Relaxed crystal structures

HfZrSi (Fmmm), relaxed in r2SCAN:
{"group": "Fmmm", "cell": {"a": 9.279, "b": 9.369, "c": 5.232}, "sites": [["Zr", "8g", 0.1563, 0, 0], ["Hf", "8h", 0, 0.3421, 0], ["Si", "8f", 0.25, 0.25, 0.25]]}

ZrTaSi (Fmmm), relaxed in r2SCAN:
{"group": "Fmmm", "cell": {"a": 8.795, "b": 9.164, "c": 5.177}, "sites": [["Zr", "8g", 0.1596, 0, 0], ["Ta", "8h", 0, 0.3412, 0], ["Si", "8f", 0.25, 0.25, 0.25]]}

ZrTiSi (Fmmm), relaxed in r2SCAN:
{"group": "Fmmm", "cell": {"a": 8.809, "b": 9.22, "c": 5.131}, "sites": [["Zr", "8g", 0.1556, 0, 0], ["Ti", "8h", 0, 0.3442, 0], ["Si", "8f", 0.25, 0.25, 0.25]]}

ZrWSi (P-62m), relaxed in PBEsol:
{"group": "P-62m", "cell": {"a": 7.011, "c": 3.476}, "sites": [["Zr", "3f", 0.401, 0, 0], ["W", "3g", 0.744, 0, 0.5], ["Si", "1a", 0, 0, 0], ["Si", "2d", "1/3", "2/3", 0.5]]}

Zr6Re6AlSi5 (P-6), relaxed in r2SCAN:
{"group": "P-6", "cell": {"a": 7.014, "c": 6.837}, "sites": [["Zr", "6l", 0.4035, 0.0047, 0.251], ["Re", "3j", 0.7482, 0.0036, 0], ["Re", "3k", 0.7466, 0.0014, 0.5], ["Si", "2g", 0, 0, 0.2504], ["Al", "1c", "1/3", "2/3", 0], ["Si", "1d", "1/3", "2/3", 0.5], ["Si", "1e", "2/3", "1/3", 0], ["Si", "1f", "2/3", "1/3", 0.5]]}

ZrWSi (Pnma), relaxed in r2SCAN:
{"group": "Pnma", "cell": {"a": 6.951, "b": 3.544, "c": 8.202}, "sites": [["Zr", "4c", 0.0407, 0.25, 0.167], ["W", "4c", 0.1305, 0.25, 0.5591], ["Si", "4c", 0.2573, 0.25, 0.8598]]}

Zr6Re6AlSi5 (P-62m), relaxed in r2SCAN:
{"group": "P-62m", "cell": {"a": 7.01, "c": 13.687}, "sites": [["Zr", "6i", 0.3996, 0, 0.126], ["Zr", "6i", 0.4027, 0, 0.3749], ["Re", "3f", 0.7481, 0, 0], ["Re", "6i", 0.7459, 0, 0.2516], ["Re", "3g", 0.7456, 0, 0.5], ["Si", "2e", 0, 0, 0.1262], ["Si", "2e", 0, 0, 0.3756], ["Al", "2c", "1/3", "2/3", 0], ["Si", "4h", "1/3", "2/3", 0.2485], ["Si", "2d", "1/3", "2/3", 0.5]]}

Zr6Re6AlSi5 (P-62m), relaxed in PBEsol:
{"group": "P-62m", "cell": {"a": 6.972, "c": 13.598}, "sites": [["Zr", "6i", 0.4004, 0, 0.1262], ["Zr", "6i", 0.4033, 0, 0.3751], ["Re", "3f", 0.7476, 0, 0], ["Re", "6i", 0.7453, 0, 0.2516], ["Re", "3g", 0.7451, 0, 0.5], ["Si", "2e", 0, 0, 0.1262], ["Si", "2e", 0, 0, 0.3756], ["Al", "2c", "1/3", "2/3", 0], ["Si", "4h", "1/3", "2/3", 0.2487], ["Si", "2d", "1/3", "2/3", 0.5]]}

Zr6Re6AlSi5 (P-62c), relaxed in r2SCAN:
{"group": "P-62c", "cell": {"a": 7.015, "c": 13.671}, "sites": [["Zr", "12i", 0.4047, 0.0071, 0.1245], ["Re", "6h", 0.7489, 0.0051, 0.25], ["Re", "6g", 0.7459, 0, 0], ["Si", "4e", 0, 0, 0.1249], ["Al", "2c", "1/3", "2/3", 0.25], ["Si", "2d", "2/3", "1/3", 0.25], ["Si", "4f", "1/3", "2/3", 0.0042]]}

Zr6Re6AlSi5 (P-62m), relaxed in r2SCAN:
{"group": "P-62m", "cell": {"a": 6.977, "c": 6.913}, "sites": [["Zr", "3f", 0.4056, 0, 0], ["Zr", "3g", 0.4043, 0, 0.5], ["Re", "6i", 0.7421, 0, 0.2563], ["Al", "1a", 0, 0, 0], ["Si", "1b", 0, 0, 0.5], ["Si", "4h", "1/3", "2/3", 0.2505]]}
